Relaxed structures from a DFT study of a free-standing (111) film of 5 cation layers cut from cubic P-43m HfO2; at -6% biaxial strain, bare

They can include metastable forms, forms that only their symmetry keeps from distorting, and reference structures, such as a clean host or a free molecule. Many lattices were held, and may come from another functional. Learned potentials proposed many of the starting structures, and made any amorphous part.

A bulk crystal (HfO2), relaxed in r2SCAN+rVV10 with the lattice of the film's plane held:
{"group": "R3m", "cell": {"a": 6.731, "c": 9.959}, "sites": [["Hf", "3a", 0, 0, 0.9708], ["Hf", "9b", 0.0072, 0.5036, 0.0179], ["O", "3a", 0, 0, 0.2774], ["O", "3a", 0, 0, 0.7655], ["O", "9b", 0.0353, 0.5176, 0.7406], ["O", "9b", 0.0358, 0.5179, 0.2369]]}

A film (20 Hf and 40 O atoms), relaxed in r2SCAN+rVV10:
60
Lattice="6.7307 0 0 3.3654 5.829 0 0 0 29.7" pbc="T T F"
O 2.841 0.296 6.985
O 4.524 3.211 6.985
O 6.487 0.134 7.255
O 8.17 3.048 7.255
Hf 4.659 1.189 7.719
Hf 6.341 4.104 7.719
Hf 1.269 1.203 8.222
Hf 2.952 4.118 8.222
O 6.202 2.242 8.637
O 7.884 5.156 8.637
O 3.231 2.014 8.986
O 4.914 4.928 8.986
O 1.2 1.244 10.355
O 2.883 4.158 10.355
O 5.025 0.979 10.824
O 6.708 3.893 10.824
Hf 3.189 2.039 11.082
Hf 4.872 4.954 11.082
Hf 6.48 2.082 11.722
Hf 8.163 4.996 11.722
O 2.96 0.228 11.994
O 4.642 3.143 11.994
O 1.768 2.859 12.427
O 3.45 5.774 12.427
O 6.429 2.111 13.814
O 8.112 5.026 13.814
O 3.559 1.826 14.273
O 5.241 4.74 14.273
Hf 1.72 2.888 14.513
Hf 3.402 5.802 14.513
Hf 3.32 0.021 15.187
Hf 5.003 2.935 15.187
O 1.481 1.082 15.427
O 3.164 3.997 15.427
O 5.341 0.796 15.886
O 7.024 3.711 15.886
O 3.272 0.048 17.273
O 4.955 2.962 17.273
O 2.08 2.679 17.706
O 3.763 5.593 17.706
Hf 5.29 0.825 17.979
Hf 6.973 3.74 17.979
Hf 1.851 0.868 18.619
Hf 3.534 3.783 18.619
O 6.745 1.928 18.876
O 8.428 4.843 18.876
O 3.839 1.663 19.345
O 5.522 4.577 19.345
O 1.809 0.891 20.714
O 3.492 3.806 20.714
O 5.569 0.663 21.063
O 7.252 3.578 21.063
Hf 3.771 1.702 21.478
Hf 5.453 4.616 21.478
Hf 7.112 1.716 21.981
Hf 8.795 4.63 21.981
O 5.284 2.771 22.445
O 6.966 5.685 22.445
O 2.199 2.609 22.715
O 3.882 5.524 22.715

A film (20 Hf and 40 O atoms), relaxed in r2SCAN+rVV10 with its symmetry held:
60
Lattice="6.7307 0 0 3.3654 5.829 0 0 0 28.8" pbc="T T F"
O 3.365 0.109 7.005
O 1.777 2.86 7.005
O 4.954 2.86 7.005
O 0 0 7.209
Hf 6.731 3.886 7.579
Hf 1.666 0.962 8.047
Hf 5.064 0.962 8.047
Hf 3.365 3.905 8.047
O 6.731 2.14 8.737
O 5.218 4.759 8.737
O 8.243 4.759 8.737
O 3.365 1.943 8.875
O 1.536 0.887 10.244
O 5.194 0.887 10.244
O 3.365 4.055 10.244
O 6.731 3.886 10.662
Hf 3.365 1.943 10.924
Hf 6.731 1.972 11.25
Hf 5.073 4.843 11.25
Hf 8.389 4.843 11.25
O 3.365 0.204 11.959
O 1.86 2.812 11.959
O 4.871 2.812 11.959
O 0 0 12.117
O 6.731 2.122 13.482
O 5.203 4.768 13.482
O 8.258 4.768 13.482
O 3.365 1.943 13.888
Hf 0 0 14.157
Hf 3.365 0.023 14.495
Hf 1.703 2.903 14.495
Hf 5.028 2.903 14.495
O 1.508 0.871 15.196
O 5.222 0.871 15.196
O 3.365 4.087 15.196
O 6.731 3.886 15.372
O 3.365 0.166 16.727
O 1.827 2.831 16.727
O 4.904 2.831 16.727
O 0 0 17.144
Hf 6.731 3.886 17.415
Hf 1.676 0.968 17.738
Hf 5.055 0.968 17.738
Hf 3.365 3.894 17.738
O 6.731 2.137 18.455
O 5.216 4.76 18.455
O 8.245 4.76 18.455
O 3.365 1.943 18.63
O 1.571 0.907 19.915
O 5.16 0.907 19.915
O 3.365 4.015 19.915
O 6.731 3.886 20.261
Hf 3.365 1.943 20.772
Hf 6.731 1.94 20.835
Hf 5.045 4.859 20.835
Hf 8.416 4.859 20.835
O 3.365 0.109 21.682
O 1.777 2.86 21.682
O 4.954 2.86 21.682
O 0 0 21.795

A film (20 Hf and 40 O atoms), relaxed in r2SCAN+rVV10:
60
Lattice="6.7307 0 0 3.3654 5.829 0 0 0 29.7" pbc="T T F"
O 1.679 2.327 6.989
O 5.045 2.327 6.989
O 3.363 5.565 7.258
O 6.728 5.565 7.259
Hf 3.362 3.453 7.723
Hf 6.727 3.453 7.724
Hf 1.68 0.511 8.226
Hf 5.045 0.511 8.226
O 5.045 4.264 8.64
O 8.411 4.264 8.64
O 3.363 1.804 8.99
O 6.728 1.804 8.99
O 1.681 0.429 10.358
O 5.046 0.429 10.358
O 3.363 3.872 10.826
O 6.728 3.872 10.825
Hf 3.363 1.752 11.086
Hf 6.728 1.752 11.086
Hf 5.046 4.581 11.723
Hf 8.411 4.581 11.723
O 1.68 2.459 11.997
O 5.046 2.459 11.997
O 3.364 0.109 12.429
O 6.729 0.109 12.429
O 5.046 4.519 13.814
O 8.411 4.519 13.814
O 3.364 2.173 14.272
O 6.729 2.173 14.272
Hf 3.364 0.05 14.514
Hf 6.729 0.05 14.514
Hf 1.681 2.869 15.185
Hf 5.046 2.869 15.185
O 1.681 0.746 15.427
O 5.046 0.746 15.427
O 3.364 4.229 15.885
O 6.729 4.229 15.885
O 1.681 2.81 17.27
O 5.046 2.81 17.27
O 3.364 0.46 17.702
O 6.729 0.46 17.702
Hf 3.364 4.168 17.976
Hf 6.729 4.168 17.976
Hf 1.681 1.167 18.614
Hf 5.046 1.167 18.614
O 5.047 4.876 18.874
O 8.412 4.876 18.873
O 3.364 2.49 19.341
O 6.729 2.49 19.341
O 1.681 1.115 20.709
O 5.046 1.115 20.709
O 3.364 4.484 21.06
O 6.73 4.484 21.06
Hf 3.364 2.408 21.474
Hf 6.73 2.408 21.474
Hf 5.047 5.295 21.976
Hf 8.413 5.295 21.977
O 5.047 3.183 22.441
O 8.412 3.183 22.442
O 3.364 0.592 22.711
O 6.73 0.592 22.711
